Relaxed structures: Pbam PbZrO3(001) on Fm-3m MgO(100)

1 cell of PbZrO3(001) on 8 of MgO(100), with [100] along [011]; the film is strained by +0.6% and +0.3% in the plane and −0.1% along its normal. The learned potential PET-MAD placed the film on the substrate, for up to three pairs of terminations. DFT then relaxed up to 6 Å on each side of the interface, with the rest of the substrate held and the rest of the film rigid, and the same atoms of each slab alone.

The interface (72 Mg, 144 O, 24 Pb and 24 Zr atoms), relaxed in r2SCAN+rVV10:
264
Lattice="5.9181 0 0 0 11.8363 0 0 0 56" pbc="T T F"
Mg 2.956 0 7.018
Mg 5.915 0 7.018
O 1.477 1.479 7.002
O 4.436 1.479 7.002
Mg 2.956 2.959 7.018
Mg 5.915 2.959 7.018
O 1.477 4.438 7.002
O 4.436 4.438 7.002
Mg 2.956 5.918 7.018
Mg 5.915 5.918 7.018
O 1.477 7.397 7.002
O 4.436 7.397 7.002
Mg 2.956 8.877 7.018
Mg 5.915 8.877 7.018
O 1.477 10.357 7.002
O 4.436 10.357 7.002
O 2.956 0 9.124
O 5.915 0 9.124
Mg 1.477 1.479 9.106
Mg 4.436 1.479 9.106
O 2.956 2.959 9.124
O 5.915 2.959 9.124
Mg 1.477 4.439 9.106
Mg 4.436 4.439 9.106
O 2.956 5.918 9.124
O 5.915 5.918 9.124
Mg 1.477 7.397 9.106
Mg 4.436 7.397 9.106
O 2.956 8.877 9.124
O 5.915 8.877 9.124
Mg 1.477 10.357 9.106
Mg 4.436 10.357 9.106
Mg 2.957 0 11.2
Mg 5.916 0 11.2
O 1.478 1.479 11.218
O 4.437 1.479 11.218
Mg 2.957 2.959 11.2
Mg 5.916 2.959 11.2
O 1.478 4.438 11.218
O 4.437 4.438 11.218
Mg 2.957 5.918 11.2
Mg 5.916 5.918 11.2
O 1.478 7.397 11.218
O 4.437 7.397 11.218
Mg 2.957 8.877 11.2
Mg 5.916 8.877 11.2
O 1.478 10.356 11.218
O 4.437 10.356 11.218
O 0 0 13.3
O 2.959 0 13.3
Mg 1.48 1.48 13.3
Mg 4.439 1.48 13.3
O 0 2.959 13.3
O 2.959 2.959 13.3
Mg 1.48 4.439 13.3
Mg 4.439 4.439 13.3
O 0 5.918 13.3
O 2.959 5.918 13.3
Mg 1.48 7.398 13.3
Mg 4.439 7.398 13.3
O 0 8.877 13.3
O 2.959 8.877 13.3
Mg 1.48 10.357 13.3
Mg 4.439 10.357 13.3
Mg 0 0 15.393
Mg 2.959 0 15.393
O 1.48 1.48 15.393
O 4.439 1.48 15.393
Mg 0 2.959 15.393
Mg 2.959 2.959 15.393
O 1.48 4.439 15.393
O 4.439 4.439 15.393
Mg 0 5.918 15.393
Mg 2.959 5.918 15.393
O 1.48 7.398 15.393
O 4.439 7.398 15.393
Mg 0 8.877 15.393
Mg 2.959 8.877 15.393
O 1.48 10.357 15.393
O 4.439 10.357 15.393
O 0 0 17.485
O 2.959 0 17.485
Mg 1.48 1.48 17.485
Mg 4.439 1.48 17.485
O 0 2.959 17.485
O 2.959 2.959 17.485
Mg 1.48 4.439 17.485
Mg 4.439 4.439 17.485
O 0 5.918 17.485
O 2.959 5.918 17.485
Mg 1.48 7.398 17.485
Mg 4.439 7.398 17.485
O 0 8.877 17.485
O 2.959 8.877 17.485
Mg 1.48 10.357 17.485
Mg 4.439 10.357 17.485
O 1.479 1.477 19.59
O 4.439 1.477 19.587
Mg 0.004 2.958 19.596
Mg 2.963 2.957 19.573
O 1.485 4.437 19.583
O 4.444 4.438 19.583
Mg 0.004 5.918 19.573
Mg 2.963 5.919 19.595
O 1.48 7.4 19.587
O 4.439 7.399 19.59
Mg 2.956 8.878 19.577
Mg 5.914 8.878 19.599
O 1.474 10.357 19.589
O 4.433 10.356 19.589
Mg 2.955 11.835 19.599
Mg 5.915 11.834 19.578
Mg 1.477 1.477 21.704
Mg 4.441 1.476 21.691
O 0.01 2.962 21.696
O 2.973 2.961 21.656
Mg 1.499 4.431 21.684
Mg 4.456 4.444 21.685
O 0.015 5.913 21.655
O 2.969 5.915 21.694
Mg 1.482 7.398 21.689
Mg 4.438 7.396 21.703
O 2.947 8.882 21.674
O 5.908 8.882 21.706
Mg 4.42 10.35 21.699
Mg 1.463 10.362 21.701
O 2.95 11.831 21.706
O 5.904 11.827 21.675
Mg 3.014 2.974 23.619
Mg 0.057 5.896 23.617
Mg 2.908 8.882 23.652
Mg 5.867 11.821 23.655
O 1.476 1.483 23.831
O 4.438 1.481 23.82
O 1.478 7.394 23.817
O 4.445 7.389 23.832
O 1.529 4.424 23.856
O 4.485 4.451 23.854
O 4.388 10.34 23.894
O 1.435 10.369 23.881
Mg 0.019 2.944 24.045
Mg 5.9 8.855 24.048
Mg 2.936 0.027 24.053
Mg 2.978 5.938 24.052
O 2.649 0.413 26.337
O 0.295 2.697 26.319
O 3.235 6.226 26.314
O 5.602 8.526 26.338
Pb 2.603 2.867 26.399
Pb 5.537 6.119 26.379
Pb 0.396 0.202 26.503
Pb 3.357 8.836 26.507
O 1.454 10.386 28.123
O 4.393 10.381 28.113
O 1.781 4.157 28.223
O 4.731 4.786 28.222
Zr 3.044 0.032 28.335
Zr 5.797 3.034 28.298
Zr 2.835 5.938 28.288
Zr 0.092 8.93 28.334
O 4.206 1.738 28.446
O 1.24 7.218 28.458
O 1.232 1.329 28.586
O 4.197 7.603 28.599
Pb 2.622 3.067 30.383
O 0.147 3.35 30.387
O 3.096 5.592 30.39
Pb 5.571 5.915 30.372
Pb 3.278 8.889 30.446
O 5.708 9.232 30.391
O 2.755 11.557 30.392
Pb 0.321 0.074 30.452
O 1.451 1.515 32.059
O 4.408 7.438 32.061
O 4.41 1.52 32.26
O 1.446 7.429 32.258
Zr 2.992 0.046 32.437
Zr 5.832 2.989 32.437
Zr 2.872 5.963 32.436
Zr 0.032 8.907 32.437
O 1.625 4.351 32.698
O 4.584 4.6 32.697
O 4.242 10.273 32.695
O 1.282 10.516 32.696
O 2.636 0.379 34.486
O 0.269 2.653 34.486
Pb 2.671 3.062 34.487
Pb 5.629 5.892 34.484
O 3.227 6.3 34.485
O 5.595 8.573 34.485
Pb 3.194 8.978 34.485
Pb 0.238 11.811 34.486
O 1.627 4.35 36.275
O 4.584 4.601 36.273
O 4.239 10.269 36.276
O 1.278 10.52 36.279
Zr 2.992 0.047 36.534
Zr 5.832 2.989 36.535
Zr 2.873 5.964 36.535
Zr 0.032 8.906 36.534
O 4.412 1.518 36.715
O 1.447 7.43 36.71
O 1.454 1.517 36.913
O 4.408 7.437 36.912
Pb 0.277 0.068 38.576
Pb 2.63 2.961 38.577
O 0.132 3.362 38.577
O 3.089 5.59 38.577
Pb 5.589 5.992 38.578
Pb 3.236 8.886 38.576
O 5.733 9.277 38.577
O 2.776 11.512 38.577
O 1.451 1.515 40.241
O 4.408 7.438 40.244
O 4.41 1.52 40.443
O 1.446 7.429 40.441
Zr 2.992 0.046 40.62
Zr 5.832 2.989 40.62
Zr 2.872 5.963 40.619
Zr 0.032 8.907 40.62
O 1.625 4.351 40.881
O 4.584 4.6 40.88
O 4.242 10.273 40.878
O 1.282 10.516 40.879
O 2.636 0.379 42.669
O 0.269 2.653 42.669
Pb 2.671 3.062 42.67
Pb 5.629 5.892 42.667
O 3.227 6.3 42.668
O 5.595 8.573 42.668
Pb 3.194 8.978 42.668
Pb 0.238 11.811 42.669
O 1.627 4.35 44.458
O 4.584 4.601 44.456
O 4.239 10.269 44.459
O 1.278 10.52 44.462
Zr 2.984 0.039 44.708
Zr 5.84 3.001 44.707
Zr 2.881 5.959 44.708
Zr 0.022 8.915 44.708
O 4.419 1.513 44.848
O 1.45 7.435 44.845
O 1.455 1.516 45.177
O 4.408 7.438 45.178
O 5.883 3.287 46.78
O 2.92 5.654 46.779
O 5.902 9.213 46.78
O 2.943 11.569 46.779
Pb 0.19 0.214 46.902
Pb 2.708 2.837 46.93
Pb 5.675 6.128 46.931
Pb 3.153 8.754 46.917
O 1.452 1.511 48.44
O 4.407 7.436 48.442
O 4.407 1.519 48.736
Zr 5.783 3.108 48.716
Zr 2.825 5.843 48.713
O 1.444 7.427 48.729
Zr 0.077 9.035 48.716
Zr 3.034 11.759 48.713
O 1.494 4.367 49.006
O 4.452 4.58 49.008
O 4.373 10.291 49.011
O 1.419 10.49 49.023

The strained slab of Pbam PbZrO3(001) alone (72 O, 24 Pb and 24 Zr atoms), relaxed in r2SCAN+rVV10:
120
Lattice="5.9181 0 0 0 11.8363 0 0 0 35.84" pbc="T T F"
Pb 0.307 0.16 6.582
Pb 2.599 2.85 6.571
Pb 5.563 6.077 6.578
Pb 3.268 8.764 6.578
O 2.509 0.551 6.67
O 0.397 2.463 6.668
O 3.358 6.462 6.67
O 5.468 8.377 6.668
O 1.795 4.206 8.362
O 4.753 4.715 8.364
O 4.087 10.138 8.357
O 1.129 10.62 8.358
Zr 2.963 0.018 8.619
Zr 5.864 2.988 8.619
Zr 2.903 5.936 8.618
Zr 0.002 8.907 8.619
O 4.412 1.506 8.662
O 1.44 7.407 8.659
O 1.448 1.497 9.125
O 4.403 7.426 9.125
Pb 0.297 0.057 10.704
Pb 2.613 2.954 10.697
O 0.137 3.354 10.678
O 3.092 5.57 10.678
Pb 5.571 5.973 10.697
Pb 3.256 8.871 10.704
O 5.732 9.267 10.678
O 2.778 11.492 10.678
O 1.454 1.501 12.346
O 4.41 7.424 12.349
O 4.413 1.506 12.548
O 1.449 7.415 12.545
Zr 2.995 0.032 12.725
Zr 5.835 2.975 12.725
Zr 2.874 5.95 12.724
Zr 0.035 8.893 12.725
O 1.628 4.337 12.985
O 4.587 4.587 12.985
O 4.245 10.259 12.983
O 1.285 10.502 12.984
O 2.639 0.365 14.774
O 0.272 2.639 14.774
Pb 2.673 3.048 14.775
Pb 5.632 5.878 14.772
O 3.23 6.286 14.773
O 5.598 8.559 14.773
Pb 3.197 8.964 14.773
Pb 0.241 11.797 14.774
O 1.629 4.336 16.563
O 4.587 4.587 16.561
O 4.241 10.255 16.564
O 1.281 10.506 16.567
Zr 2.995 0.033 16.822
Zr 5.835 2.975 16.823
Zr 2.876 5.95 16.823
Zr 0.034 8.892 16.822
O 4.415 1.504 17.003
O 1.45 7.416 16.998
O 1.457 1.503 17.201
O 4.41 7.423 17.2
Pb 0.279 0.054 18.864
Pb 2.633 2.947 18.865
O 0.134 3.348 18.865
O 3.091 5.576 18.865
Pb 5.592 5.978 18.866
Pb 3.239 8.872 18.864
O 5.736 9.263 18.865
O 2.778 11.498 18.865
O 1.454 1.501 20.529
O 4.41 7.424 20.532
O 4.413 1.506 20.731
O 1.449 7.415 20.728
Zr 2.995 0.032 20.908
Zr 5.835 2.975 20.908
Zr 2.874 5.95 20.907
Zr 0.035 8.893 20.908
O 1.628 4.337 21.168
O 4.587 4.587 21.168
O 4.245 10.259 21.166
O 1.285 10.502 21.166
O 2.639 0.365 22.957
O 0.272 2.639 22.957
Pb 2.673 3.048 22.958
Pb 5.632 5.878 22.955
O 3.23 6.286 22.956
O 5.598 8.559 22.956
Pb 3.197 8.964 22.956
Pb 0.241 11.797 22.956
O 1.629 4.336 24.746
O 4.587 4.587 24.744
O 4.241 10.255 24.747
O 1.281 10.506 24.75
Zr 2.987 0.026 24.996
Zr 5.843 2.988 24.994
Zr 2.884 5.945 24.996
Zr 0.025 8.901 24.996
O 4.421 1.499 25.136
O 1.453 7.421 25.133
O 1.458 1.502 25.465
O 4.411 7.424 25.465
O 5.886 3.273 27.068
O 2.923 5.64 27.067
O 5.904 9.199 27.068
O 2.946 11.555 27.067
Pb 0.193 0.2 27.19
Pb 2.711 2.823 27.218
Pb 5.677 6.115 27.218
Pb 3.155 8.74 27.205
O 1.454 1.497 28.727
O 4.41 7.422 28.73
O 4.41 1.505 29.024
Zr 5.786 3.094 29.003
Zr 2.828 5.829 29
O 1.446 7.413 29.017
Zr 0.08 9.021 29.004
Zr 3.037 11.745 29.001
O 1.497 4.353 29.293
O 4.455 4.566 29.295
O 4.375 10.278 29.298
O 1.422 10.476 29.31
